Relaxed structures: Fm-3m KCl(100) on P42/mnm CoF2(100)

3 cells of KCl(100) on 4 of CoF2(100), with [001] along [001]; the film is strained by +1.9% and −1.0% in the plane and +0.2% along its normal. The learned potential PET-MAD placed the film on the substrate, for up to three pairs of terminations. DFT then relaxed up to 6 Å on each side of the interface, with the rest of the substrate held and the rest of the film rigid, and the same atoms of each slab alone.

The interface (18 Cl, 32 Co, 64 F and 18 K atoms), relaxed in r2SCAN+rVV10:
132
Lattice="-6.3578 0 0 -3.1789 -9.2633 0 0 0 50.4" pbc="T T F"
F -6.36 -7.568 7.164
F -3.182 -7.568 7.164
F -6.36 -2.936 7.164
F -3.182 -2.936 7.164
Co -7.949 -6.991 8.12
Co -4.77 -6.991 8.12
Co -4.77 -2.359 8.12
Co -1.591 -2.359 8.12
F -6.358 -5.931 8.996
F -3.179 -5.931 8.996
F -6.358 -1.3 8.996
F -3.179 -1.3 8.996
F -7.948 -8.301 9.616
F -4.769 -8.301 9.616
F -4.769 -3.67 9.616
F -1.59 -3.67 9.616
Co -6.358 -9.261 10.496
Co -3.18 -9.261 10.496
Co -6.358 -4.629 10.496
Co -3.179 -4.629 10.496
F -7.948 -5.559 11.395
F -4.77 -5.559 11.395
F -4.77 -0.928 11.395
F -1.591 -0.928 11.395
F -6.358 -7.87 11.932
F -3.179 -7.87 11.932
F -6.358 -3.239 11.932
F -3.179 -3.239 11.932
Co -7.947 -6.947 12.837
Co -4.768 -6.947 12.837
Co -4.768 -2.316 12.837
Co -1.589 -2.316 12.837
F -6.358 -6.037 13.748
F -3.179 -6.037 13.748
F -6.358 -1.405 13.748
F -3.179 -1.405 13.748
F -7.947 -8.353 14.243
F -4.768 -8.353 14.243
F -4.768 -3.721 14.243
F -1.589 -3.721 14.243
Co -6.358 -4.632 15.153
Co -3.179 -4.632 15.153
Co -3.179 0 15.153
Co 0 0 15.153
F -7.947 -5.542 16.063
F -4.768 -5.542 16.063
F -4.768 -0.91 16.063
F -1.589 -0.91 16.063
F -6.358 -7.858 16.559
F -3.179 -7.858 16.559
F -6.358 -3.226 16.559
F -3.179 -3.226 16.559
Co -7.947 -6.947 17.469
Co -4.768 -6.947 17.469
Co -4.768 -2.316 17.469
Co -1.589 -2.316 17.469
F -6.358 -6.037 18.379
F -3.179 -6.037 18.379
F -6.358 -1.405 18.379
F -3.179 -1.405 18.379
F -7.947 -8.353 18.875
F -4.768 -8.353 18.875
F -4.768 -3.721 18.875
F -1.589 -3.721 18.875
Co -6.358 -4.632 19.785
Co -3.179 -4.632 19.785
Co -3.179 0 19.785
Co 0 0 19.785
F -7.958 -5.558 20.657
F -4.758 -5.557 20.657
F -4.773 -0.945 20.692
F -1.585 -0.945 20.692
F -6.357 -7.889 21.225
F -3.178 -7.881 21.23
F -6.357 -3.303 21.32
F -3.179 -3.247 21.263
Co -7.97 -6.92 22.109
Co -4.745 -6.919 22.109
Co -4.739 -2.306 22.171
Co -1.619 -2.306 22.17
F -6.358 -5.955 22.829
F -3.179 -5.945 23.033
F -6.359 -1.378 22.993
F -3.178 -1.271 23.046
F -7.98 -8.238 23.602
F -4.736 -8.242 23.595
F -4.707 -3.542 23.767
F -1.654 -3.541 23.766
Co -6.361 -4.601 24.246
Co -6.355 -0.06 24.438
Co -6.357 -9.11 24.535
Co -3.184 -4.797 24.783
F -7.766 -5.614 25.175
F -4.958 -5.62 25.173
F -4.767 -0.603 25.446
F -1.585 -0.582 25.457
Cl -3.191 -4.688 27.285
Cl -6.38 -7.954 27.461
K -3.192 -1.687 27.518
K -3.203 -8.096 27.565
K -6.372 -4.967 27.556
Cl -6.369 -1.955 27.804
K -6.382 -7.997 30.678
Cl -3.203 -7.94 30.662
Cl -6.38 -4.932 30.706
K -3.2 -4.852 30.669
Cl -3.199 -1.795 30.712
K -6.379 -1.817 30.761
Cl -6.381 -7.976 33.818
K -3.202 -7.976 33.818
K -6.381 -4.889 33.818
Cl -3.202 -4.889 33.818
Cl -6.381 -1.801 33.818
K -3.202 -1.801 33.818
K -6.381 -7.976 36.944
Cl -3.202 -7.976 36.944
Cl -6.381 -4.889 36.944
K -3.202 -4.889 36.944
K -6.381 -1.801 36.944
Cl -3.202 -1.801 36.944
Cl -6.386 -7.977 40.07
K -3.189 -7.968 40.071
K -6.368 -4.88 40.071
Cl -3.207 -4.889 40.07
Cl -6.386 -1.801 40.07
K -3.189 -1.793 40.071
K -6.378 -7.976 43.173
Cl -3.2 -7.978 43.191
Cl -6.379 -4.89 43.191
K -3.199 -4.888 43.173
K -6.378 -1.8 43.173
Cl -3.2 -1.802 43.191

The strained slab of Fm-3m KCl(100) alone (18 Cl and 18 K atoms), relaxed in r2SCAN+rVV10:
36
Lattice="-6.3578 0 0 -3.1789 -9.2633 0 0 0 28.8" pbc="T T F"
Cl -6.376 -7.985 6.59
K -3.194 -7.988 6.628
K -6.375 -4.899 6.633
Cl -3.197 -4.9 6.599
Cl -6.376 -1.802 6.607
K -3.196 -1.803 6.62
K -6.38 -7.974 9.711
Cl -3.202 -7.972 9.712
Cl -6.379 -4.89 9.719
K -3.196 -4.881 9.711
K -6.373 -1.8 9.725
Cl -3.199 -1.796 9.714
Cl -6.384 -7.976 12.838
K -3.205 -7.976 12.838
K -6.384 -4.888 12.838
Cl -3.205 -4.888 12.838
Cl -6.384 -1.8 12.838
K -3.205 -1.8 12.838
K -6.384 -7.976 15.964
Cl -3.205 -7.976 15.964
Cl -6.384 -4.888 15.964
K -3.205 -4.888 15.964
K -6.384 -1.8 15.964
Cl -3.205 -1.8 15.964
Cl -6.389 -7.976 19.09
K -3.192 -7.967 19.091
K -6.371 -4.879 19.091
Cl -3.21 -4.888 19.09
Cl -6.389 -1.8 19.09
K -3.192 -1.792 19.091
K -6.381 -7.975 22.193
Cl -3.203 -7.977 22.211
Cl -6.382 -4.889 22.211
K -3.202 -4.887 22.193
K -6.381 -1.799 22.193
Cl -3.203 -1.801 22.211
